Relaxed point defects in K3Ca12Bi4Se3Br9 (R32)

Each is one defect in a periodic cell, named by the atoms that it adds and removes. Nearby atoms may have rearranged, and its site needn't be the most stable one. Unless it was free, the lattice is the bulk crystal's, which may come from another functional.

Na in place of one Ca atom (Bi8Br18Ca23K6NaSe6, charge -1), loosely relaxed in r2SCAN:
62
Lattice="8.8606 5.1156 -7.2224 -8.8606 5.1156 -7.2224 0 10.2313 7.2224" pbc="T T T"
Br -2.017 9.018 -12.635
Ca -0.171 7.641 -10.777
K 4.483 7.623 -10.764
Ca 2.319 11.352 -10.796
Br -6.667 6.38 -8.98
Se -2.216 6.425 -9.014
Bi -0.005 10.246 -9.019
Se 4.382 10.23 -9.027
Se -2.191 14.027 -9.037
Ca -2.155 8.785 -7.267
Ca 2.32 9.071 -7.258
Ca -0.191 12.808 -7.258
K 0.029 5.116 -7.223
Ca 6.488 9.164 -7.213
K 4.421 12.779 -7.206
Br 4.352 15.374 -5.45
Br -8.791 7.569 -5.449
Bi 4.394 7.604 -5.43
Bi -4.445 7.695 -5.404
Br 0.006 7.76 -5.36
Br -6.597 11.442 -5.412
Br -2.174 11.422 -5.384
Br 2.069 11.516 -5.397
Bi 0.009 15.347 -5.444
Br 2.083 3.812 -5.271
Ca -0.17 2.596 -3.665
K 4.483 2.61 -3.682
Ca -2.353 6.137 -3.612
Ca 2.122 6.515 -3.619
Ca 6.711 6.534 -3.621
Ca -4.284 10.233 -3.611
Ca 4.711 10.233 -3.612
Ca 2.123 13.945 -3.603
Ca 6.709 13.928 -3.602
Ca -2.358 14.325 -3.608
Br 0.003 12.704 -1.864
Br 2.083 16.664 -1.943
Bi 0.01 5.117 -1.779
Br 4.355 5.092 -1.773
Br 2.07 8.948 -1.827
Br -6.599 9.017 -1.812
Br -2.174 9.041 -1.841
Bi -4.446 12.767 -1.82
Br -8.794 12.892 -1.774
Bi 4.392 12.855 -1.79
Ca 2.142 3.697 -0.009
Ca -0.192 7.65 0.032
K 4.421 7.684 -0.018
Ca 6.482 11.307 -0.015
Ca 2.321 11.391 0.03
Ca -6.719 11.653 0.005
Ca -2.162 11.679 0.039
Ca -4.185 15.345 -0.003
Na 4.718 15.345 0
Se -2.192 6.435 1.813
Bi -0.005 10.221 1.793
Se 4.38 10.234 1.802
Se -2.217 14.037 1.79
Br -6.667 14.082 1.757
K 0.001 5.116 3.611
Ca 2.321 9.11 3.576
Br -2.016 11.435 5.403

Na in place of one Ca atom (Bi8Br18Ca23K6NaSe6, atomic moments summing to 0.6 μB), relaxed in r2SCAN:
62
Lattice="8.8606 5.1156 -7.2224 -8.8606 5.1156 -7.2224 0 10.2313 7.2224" pbc="T T T"
Ca -0.148 7.689 -10.854
K -4.439 7.678 -10.812
Se -2.116 6.51 -9.085
Se 4.388 10.224 -9.05
Bi 0.014 10.255 -9.03
Se -2.189 14.03 -9.028
Ca -2.125 8.781 -7.269
Ca 2.336 9.083 -7.271
Ca -0.17 12.819 -7.252
K -0.017 5.13 -7.231
Ca 4.572 5.127 -7.225
Na -4.02 5.152 -7.212
K -4.413 12.792 -7.204
Ca -2.342 16.383 -7.22
Ca 2.119 16.758 -7.207
Br 6.687 3.945 -5.458
Br -8.817 7.573 -5.476
Br 2.276 3.92 -5.439
Bi -4.438 7.712 -5.414
Bi 4.427 7.668 -5.418
Br 0.056 7.775 -5.382
Br -2.14 11.392 -5.391
Br -6.603 11.476 -5.392
Br 2.13 11.5 -5.388
Bi 0.025 15.332 -5.412
Br 4.357 15.319 -5.407
Br 2.012 19.14 -5.404
Ca -2.346 6.099 -3.653
Ca -6.535 6.212 -3.619
Ca 2.149 6.541 -3.621
Ca 6.711 6.559 -3.588
Ca -4.229 10.235 -3.604
Ca 4.705 10.23 -3.615
Ca 2.147 13.927 -3.615
Ca -2.35 14.402 -3.586
Br 2.019 1.317 -1.835
Bi 0.033 5.129 -1.807
Br 4.352 5.138 -1.816
Br 2.134 8.965 -1.843
Br -6.603 9.052 -1.789
Br -2.132 9.061 -1.834
Br 0.079 12.69 -1.823
Bi -4.408 12.787 -1.781
Bi 4.429 12.804 -1.802
Br -8.82 12.871 -1.762
Br 6.687 16.543 -1.764
Br 2.286 16.567 -1.791
Ca 2.136 3.679 -0.019
Ca -2.355 4.075 -0.012
K -4.414 7.668 -0.026
Ca -0.167 7.651 0.042
Ca 2.322 11.378 0.038
Ca -2.098 11.689 0.062
Se -2.192 6.432 1.801
Bi 0.018 10.215 1.814
Se 4.387 10.244 1.815
Se -2.102 13.98 1.855
K 0.002 5.103 3.6
Ca -2.144 8.788 3.574
Ca 2.323 9.113 3.587
K -4.428 12.796 3.56
Ca -0.142 12.776 3.617
